Relaxed crystal structures

ZnBe4O5 (I-4m2), relaxed in r2SCAN:
{"group": "I-4m2", "cell": {"a": 2.76, "c": 20.174}, "sites": [["Zn", "2a", 0, 0, 0], ["Be", "4e", 0, 0, 0.3876], ["Be", "4e", 0, 0, 0.2042], ["O", "4f", 0, 0.5, 0.0671], ["O", "4f", 0, 0.5, 0.8417], ["O", "2c", 0, 0.5, 0.25]]}
